Relaxed crystal structures

Pd6AuZn (C2/m), relaxed in r2SCAN:
{"group": "C2/m", "cell": {"a": 8.877, "b": 3.881, "c": 7.764, "beta": 115.89}, "sites": [["Pd", "4i", 0.2474, 0, 0.8685], ["Pd", "4i", 0.2495, 0, 0.3786], ["Pd", "4i", 0.4991, 0, 0.2598], ["Au", "2a", 0, 0, 0], ["Zn", "2c", 0, 0, 0.5]]}

Ag6ZnAl (P-6m2), relaxed in r2SCAN:
{"group": "P-6m2", "cell": {"a": 5.718, "c": 4.67}, "sites": [["Ag", "3j", 0.4979, 0.5021, 0], ["Ag", "3k", 0.835, 0.165, 0.5], ["Zn", "1a", 0, 0, 0], ["Al", "1d", "1/3", "2/3", 0.5]]}

Zr6PdZn (I4/mmm), relaxed in r2SCAN:
{"group": "I4/mmm", "cell": {"a": 4.512, "c": 16.43}, "sites": [["Zr", "4e", 0, 0, 0.2501], ["Zr", "8g", 0, 0.5, 0.1136], ["Pd", "2a", 0, 0, 0], ["Zn", "2b", 0, 0, 0.5]]}

Zr6PdZn (Pm-3), relaxed in r2SCAN:
{"group": "Pm-3", "cell": {"a": 5.48}, "sites": [["Zr", "6f", 0.2487, 0, 0.5], ["Pd", "1a", 0, 0, 0], ["Zn", "1b", 0.5, 0.5, 0.5]]}

Ti6AuZn (Pm-3), relaxed in r2SCAN:
{"group": "Pm-3", "cell": {"a": 5.07}, "sites": [["Ti", "6f", 0.2502, 0, 0.5], ["Au", "1a", 0, 0, 0], ["Zn", "1b", 0.5, 0.5, 0.5]]}

Zr6ZnGa (Pm-3), relaxed in r2SCAN:
{"group": "Pm-3", "cell": {"a": 5.493}, "sites": [["Zr", "6f", 0.2494, 0, 0.5], ["Zn", "1a", 0, 0, 0], ["Ga", "1b", 0.5, 0.5, 0.5]]}

Zr6ZnGa (Fm-3m), relaxed in r2SCAN:
{"group": "Fm-3m", "cell": {"a": 8.685}, "sites": [["Zr", "24d", 0, 0.25, 0.25], ["Zn", "4a", 0, 0, 0], ["Ga", "4b", 0.5, 0.5, 0.5]]}

Ti6AuZn (Fm-3m), relaxed in r2SCAN:
{"group": "Fm-3m", "cell": {"a": 8.097}, "sites": [["Ti", "24d", 0, 0.25, 0.25], ["Au", "4a", 0, 0, 0], ["Zn", "4b", 0.5, 0.5, 0.5]]}
